Relaxed structures from a DFT study of the aqueous cleavage of the Si-O bond of Si(OSiH3)(OH)2-OSiH3 (a cluster model of SiO2) by HF; 3 further explicit waters

They can include metastable forms and fragments. Learned potentials proposed many of the starting structures.

The reactants' complex (1 F, 15 H, 7 O and 3 Si atoms, singlet), relaxed in B3LYP-D4 in a continuum of water:
26
pbc="F F F"
O -0.949 -0.158 1.626
Si -0.524 -0.927 0.255
O 1.101 -0.938 0.062
O -1.121 -2.434 0.35
Si -1.987 -3.593 -0.443
O -1.155 -0.242 -1.075
Si -1.672 1.059 -1.937
F 0.76 1.782 2.349
O 2.549 -0.299 2.204
O 2.13 1.239 -1.282
O 1.085 2.981 0.353
H -0.387 0.589 1.936
H 1.672 -0.822 0.874
H -2.205 -4.713 0.5
H -3.291 -3.041 -0.883
H -1.229 -4.07 -1.625
H -1.633 2.278 -1.092
H -3.058 0.808 -2.392
H -0.786 1.242 -3.111
H 0.223 3.275 0.013
H 2.475 -0.883 2.974
H 2.008 0.49 2.426
H 1.843 1.281 -2.207
H 1.777 0.387 -0.93
H 0.909 2.368 1.393
H 1.465 2.341 -0.337

The products' complex (1 F, 15 H, 7 O and 3 Si atoms, singlet), relaxed in B3LYP-D4 in a continuum of water:
26
pbc="F F F"
O -1.278 -0.716 1.846
Si -2.011 -0.222 0.495
O -1.733 -1.129 -0.815
O -1.73 1.35 0.223
Si -1.933 2.608 -0.83
O 1.734 0.444 0.226
Si 1.682 1.97 0.867
F -3.587 -0.374 0.788
O 0.687 -0.858 -1.899
O 1.238 -3.283 -0.654
O 1.159 -1.783 1.582
H -0.381 -1.145 1.797
H -0.863 -1.029 -1.293
H -1.069 2.406 -2.017
H -3.352 2.677 -1.253
H -1.552 3.852 -0.128
H 1.183 2.869 -0.197
H 3.041 2.412 1.273
H 0.79 2.018 2.049
H 1.135 -0.251 -1.259
H 0.824 -0.489 -2.784
H 1.627 -0.346 0.822
H 0.471 -3.867 -0.762
H 1.06 -2.517 -1.245
H 1.201 -2.449 0.842
H 1.659 -2.15 2.327

An intermediate (1 F, 15 H, 7 O and 3 Si atoms, singlet), relaxed in B3LYP-D4 in a continuum of water:
26
pbc="F F F"
O -1.144 -0.475 2.411
Si -1.35 0.092 0.866
O -1.461 -0.983 -0.407
O -1.133 1.699 0.533
Si -2.061 3.049 0.351
O 0.514 -0.037 0.674
Si 1.539 1.226 0.21
F -3.039 0.236 1.017
O 0.235 -1.209 -2.552
O 2.251 -2.743 -1.557
O 1.503 -2.316 0.973
H -1.972 -0.604 2.896
H -2.369 -1.22 -0.651
H -2.794 3.355 1.603
H -1.139 4.164 0.033
H -3.028 2.877 -0.759
H 1.169 1.734 -1.125
H 2.873 0.585 0.149
H 1.545 2.295 1.225
H 0.484 -0.314 -2.828
H -0.373 -1.083 -1.784
H 0.939 -0.986 0.829
H 1.573 -2.153 -1.979
H 3.107 -2.339 -1.767
H 1.866 -2.536 0.067
H 2.264 -2.316 1.574
